Relaxed surfaces of TiB3O6 (Pnma)

Miller indices refer to the conventional cell with roughly a = 5.2 Å, b = 7.4 Å, c = 12.2 Å. A slab's termination, or an adsorbate's site, needn't be the most stable one. Unless it was free, the lattice is the bulk crystal's, which may come from another functional.

A (210) slab (60 B, 120 O and 20 Ti atoms), relaxed in r2SCAN:
200
Lattice="12.2744 0 0 0 15.7157 0 0 0 27.1028" pbc="T T F"
O 7.558 3.059 7.506
O 10.855 10.917 7.507
O 5.489 4.23 7.599
O 0.65 12.088 7.599
B 6.258 3.098 7.812
B 12.154 10.956 7.813
O 10.063 1.595 7.861
O 8.35 9.453 7.862
O 3.553 5.514 8.048
O 2.586 13.372 8.048
B 4.239 4.355 8.155
B 1.9 12.213 8.155
B 10.692 0.499 8.308
O 8.336 7.115 8.315
B 7.721 8.358 8.308
O 10.076 14.973 8.315
O 5.638 1.989 8.394
O 0.5 9.847 8.395
Ti 9.11 3.038 8.535
Ti 9.302 10.897 8.536
O 11.989 0.591 8.809
O 3.685 3.279 8.846
O 6.424 8.45 8.81
O 2.454 11.137 8.846
B 4.377 2.088 8.92
Ti 3.046 7.06 8.922
B 1.761 9.946 8.921
Ti 3.093 14.918 8.921
B 7.844 6.105 9.102
B 10.568 13.962 9.102
O 8.525 4.947 9.3
O 9.887 12.805 9.3
O 3.79 0.982 9.474
O 2.348 8.84 9.475
B 5.91 7.422 9.553
B 0.228 15.279 9.552
O 10.745 3.62 9.77
O 6.631 6.274 9.752
O 7.668 11.476 9.772
O 11.781 14.131 9.752
O 0.422 4.95 10.031
O 4.634 7.509 10.046
O 5.717 12.807 10.032
O 1.504 15.365 10.045
O 8.389 2.34 10.233
B 12.015 3.751 10.193
O 10.025 10.198 10.233
B 6.398 11.608 10.195
O 2.227 6.37 10.599
O 3.912 14.229 10.597
B 1.57 5.188 10.75
B 4.569 13.047 10.749
O 8.297 0.023 10.754
B 7.737 1.276 10.768
O 10.116 7.881 10.752
B 10.677 9.134 10.768
O 0.375 2.726 10.87
Ti 9.17 4.05 10.939
O 5.762 10.584 10.872
Ti 9.242 11.908 10.939
Ti 3.001 0.183 11.3
Ti 3.137 8.042 11.301
O 6.521 1.489 11.369
O 11.893 9.346 11.37
B 1.569 2.948 11.509
B 10.67 6.891 11.532
B 4.568 10.807 11.51
B 7.743 14.748 11.533
O 2.092 4.222 11.578
O 4.046 12.081 11.578
O 10.008 5.731 11.756
O 8.403 13.588 11.756
B 5.885 0.453 12.006
O 2.254 1.903 12.041
B 0.253 8.31 12.007
O 3.882 9.762 12.042
O 11.896 7.095 12.132
O 6.516 14.954 12.132
O 7.654 4.486 12.243
O 10.757 12.346 12.243
O 4.609 0.62 12.44
O 1.529 8.476 12.442
O 9.994 3.21 12.637
O 5.734 5.841 12.557
O 8.42 11.067 12.638
O 0.404 13.699 12.556
B 6.376 4.628 12.673
B 12.035 12.487 12.673
O 3.863 7.214 12.974
O 2.275 15.07 12.974
O 10.122 0.889 13.122
O 8.29 8.746 13.122
B 10.661 2.159 13.168
B 4.53 6.047 13.186
B 7.752 10.016 13.168
B 1.608 13.904 13.186
O 5.731 3.589 13.305
O 0.404 11.447 13.306
Ti 9.236 4.899 13.422
Ti 9.175 12.757 13.423
Ti 3.1 1.056 13.68
Ti 3.038 8.914 13.681
O 11.87 2.366 13.797
O 6.543 10.224 13.798
B 4.523 3.797 13.935
B 7.744 7.766 13.917
B 1.613 11.654 13.935
B 10.667 15.625 13.917
O 3.985 5.067 13.981
O 2.153 12.923 13.981
O 8.411 6.599 14.129
O 9.999 14.458 14.129
B 0.24 1.326 14.43
B 5.898 9.184 14.43
O 11.87 0.114 14.547
O 3.855 2.746 14.465
O 6.541 7.971 14.546
O 2.28 10.603 14.465
O 10.745 5.337 14.661
O 7.665 13.193 14.663
O 1.517 1.467 14.86
O 4.621 9.326 14.86
O 0.378 6.717 14.971
O 5.758 14.574 14.97
O 8.393 4.05 15.061
B 12.021 5.503 15.096
O 10.02 11.91 15.061
B 6.389 13.359 15.097
O 3.872 0.225 15.347
O 2.266 8.082 15.347
O 8.228 1.732 15.524
O 10.183 9.591 15.524
B 7.706 3.006 15.593
B 1.605 6.922 15.571
B 10.706 10.865 15.594
B 4.532 14.78 15.57
O 0.381 4.467 15.733
O 5.754 12.324 15.734
Ti 9.138 5.771 15.802
Ti 9.273 13.629 15.802
Ti 3.032 1.905 16.164
O 6.512 3.229 16.231
Ti 3.105 9.762 16.164
O 11.899 11.087 16.233
B 1.597 4.678 16.335
B 4.537 12.536 16.335
O 3.977 13.79 16.349
B 7.705 0.766 16.353
O 2.158 5.932 16.35
B 10.704 8.624 16.353
O 10.047 7.442 16.504
O 8.362 15.299 16.505
B 5.876 2.205 16.908
O 2.249 3.614 16.869
B 0.26 10.062 16.91
O 3.885 11.473 16.87
O 6.557 1.006 17.071
O 7.64 6.304 17.057
O 11.852 8.863 17.071
O 10.77 14.163 17.058
O 4.607 2.337 17.331
O 1.53 10.192 17.333
O 5.644 7.539 17.351
O 0.493 15.397 17.351
B 6.364 6.39 17.55
O 9.927 4.972 17.628
O 8.484 12.83 17.629
B 12.046 14.249 17.55
O 2.388 1.007 17.802
O 3.75 8.865 17.803
B 4.43 7.708 18.001
B 1.707 15.566 18.001
B 10.513 3.866 18.182
Ti 9.229 6.752 18.181
B 7.898 11.725 18.183
Ti 9.181 14.61 18.182
O 9.821 2.676 18.257
O 5.85 5.363 18.292
O 8.59 10.534 18.257
O 0.285 13.222 18.293
Ti 2.972 2.916 18.567
Ti 3.164 10.774 18.568
O 11.774 3.965 18.708
O 6.637 11.823 18.709
B 4.553 5.455 18.794
O 3.938 6.697 18.788
B 1.582 13.313 18.795
O 2.198 14.556 18.788
B 10.375 1.6 18.948
B 8.035 9.458 18.948
O 9.688 0.441 19.055
O 8.722 8.298 19.054
O 3.924 4.359 19.241
O 2.212 12.217 19.241
B 0.12 2.856 19.29
B 6.016 10.715 19.291
O 11.624 1.724 19.504
O 6.786 9.583 19.504
O 1.419 2.895 19.596
O 4.717 10.754 19.596

A (001) slab (12 B, 24 O and 4 Ti atoms), relaxed in r2SCAN:
40
Lattice="5.1709 0 0 0 7.4203 0 0 0 26.8879" pbc="T T F"
Ti 4.168 5.565 7.918
O 3.102 4.102 7.998
O 3.102 7.029 7.998
O 2.575 1.855 8.358
B 3.153 0.693 8.794
B 3.153 3.017 8.794
O 0.493 5.565 8.927
O 3.873 0.671 9.978
O 3.873 3.039 9.978
B 1.061 5.565 10.149
B 4.162 1.855 10.62
O 1.36 4.377 10.78
O 1.36 6.754 10.78
O 4.666 1.855 11.879
B 2.012 4.378 11.992
B 2.012 6.753 11.992
O 2.458 5.565 12.533
O 2.164 0.5 12.665
O 2.164 3.21 12.665
Ti 0.836 1.855 13.392
Ti 3.421 1.855 13.495
O 4.75 0.5 14.222
O 4.75 3.21 14.222
O 5.043 5.565 14.355
B 4.596 4.378 14.896
B 4.596 6.753 14.896
O 2.081 1.855 15.009
O 3.941 4.377 16.107
O 3.941 6.754 16.107
B 1.574 1.855 16.268
B 3.642 5.565 16.737
O 1.283 0.671 16.908
O 1.283 3.039 16.908
O 3.072 5.565 17.958
B 0.561 0.693 18.091
B 0.561 3.017 18.091
O 5.154 1.855 18.527
O 0.51 4.102 18.886
O 0.51 7.029 18.886
Ti 1.576 5.565 18.967
